Relaxed surfaces of ZrNbSb (I4/mmm)

Miller indices refer to the conventional cell with roughly a = 4.1 Å, c = 14.8 Å. A slab's termination, or an adsorbate's site, needn't be the most stable one. Unless it was free, the lattice is the bulk crystal's, which may come from another functional.

A (001) slab (4 Nb, 4 Sb and 4 Zr atoms), relaxed in PBEsol:
12
Lattice="4.0709 0 0 0 4.0709 0 0 0 27.421" pbc="T T F"
Zr 0 0 7.752
Sb 2.035 2.035 7.806
Nb 2.035 0 9.992
Nb 0 2.035 9.992
Sb 2.035 2.035 12.044
Zr 0 0 12.459
Zr 2.035 2.035 14.962
Sb 0 0 15.377
Nb 2.035 0 17.429
Nb 0 2.035 17.429
Sb 0 0 19.615
Zr 2.035 2.035 19.669

A (001) slab with Sb2Zr2 beyond the crystal's formula (2 Nb, 4 Sb and 4 Zr atoms), relaxed in PBEsol:
10
Lattice="4.0709 0 0 0 4.0709 0 0 0 25.7822" pbc="T T F"
Sb 0 0 7.335
Zr 2.035 2.035 8.032
Zr 0 0 10.337
Sb 2.035 2.035 10.848
Nb 2.035 0 12.891
Nb 0 2.035 12.891
Sb 2.035 2.035 14.934
Zr 0 0 15.445
Zr 2.035 2.035 17.75
Sb 0 0 18.447

A (001) slab with Nb4Sb2 beyond the crystal's formula (10 Nb, 8 Sb and 6 Zr atoms), relaxed in PBEsol:
24
Lattice="4.0709 0 0 0 8.1418 0 0 0 27.421" pbc="T T F"
Zr 0 4.076 7.737
Sb 2.035 2.007 7.784
Sb 2.035 6.145 7.785
Nb 0 0.006 7.975
Nb 2.035 0.005 9.996
Nb 0 2.055 9.99
Nb 2.035 4.075 9.984
Nb 0 6.094 9.99
Sb 2.035 2.043 12.035
Sb 2.035 6.107 12.033
Zr 0 0 12.472
Zr 0 4.079 12.463
Zr 2.035 6.106 14.949
Zr 2.035 2.028 14.958
Sb 0 -0.001 15.388
Sb 0 4.064 15.386
Nb 2.035 0.012 17.431
Nb 0 2.032 17.437
Nb 2.035 4.051 17.431
Nb 0 6.102 17.425
Nb 2.035 6.1 19.446
Sb 0 4.099 19.637
Sb 0 8.103 19.636
Zr 2.035 2.03 19.684
